Relaxed crystal structures

Li5AuTa2Te8 (P-42m), relaxed in r2SCAN:
{"group": "P-42m", "cell": {"a": 6.667, "c": 12.706}, "sites": [["Au", "1a", 0, 0, 0], ["Li", "1c", 0, 0, 0.5], ["Ta", "2g", 0, 0, 0.2378], ["Li", "4m", 0, 0.5, 0.2422], ["Te", "4n", 0.2371, 0.2371, 0.1258], ["Te", "4n", 0.2267, 0.2267, 0.6423]]}

Li3TaTe4 (I-42m), relaxed in r2SCAN:
{"group": "I-42m", "cell": {"a": 6.443, "c": 12.462}, "sites": [["Ta", "2a", 0, 0, 0], ["Li", "2b", 0, 0, 0.5], ["Li", "4d", 0, 0.5, 0.25], ["Te", "8i", 0.2346, 0.2346, 0.1204]]}

Li2AuTaTe4 (Pma2), relaxed in r2SCAN:
{"group": "Pma2", "cell": {"a": 8.979, "b": 9.031, "c": 6.704}, "sites": [["Au", "2a", 0, 0, 0.005], ["Li", "2b", 0, 0.5, 0.0045], ["Ta", "2c", 0.25, 0.2269, 0.0032], ["Li", "2c", 0.25, 0.2262, 0.5032], ["Te", "2c", 0.25, 0.9879, 0.24], ["Te", "2c", 0.25, 0.4598, 0.2378], ["Te", "4d", 0.0137, 0.2477, 0.767]]}

Li2AuTaTe4 (C2/m), relaxed in r2SCAN:
{"group": "C2/m", "cell": {"a": 7.529, "b": 3.951, "c": 13.636, "beta": 99.74}, "sites": [["Li", "4i", 0.0674, 0, 0.759], ["Au", "2a", 0, 0, 0], ["Ta", "2c", 0, 0, 0.5], ["Te", "4i", 0.2895, 0, 0.3816], ["Te", "4i", 0.4033, 0, 0.8699]]}

Li2TaIrTe4 (P-3m1), no spin, relaxed in r2SCAN:
{"group": "P-3m1", "cell": {"a": 4.023, "c": 13.047}, "sites": [["Li", "2c", 0, 0, 0.2386], ["Ir", "1a", 0, 0, 0], ["Ta", "1b", 0, 0, 0.5], ["Te", "2d", "1/3", "2/3", 0.1019], ["Te", "2d", "1/3", "2/3", 0.6256]]}
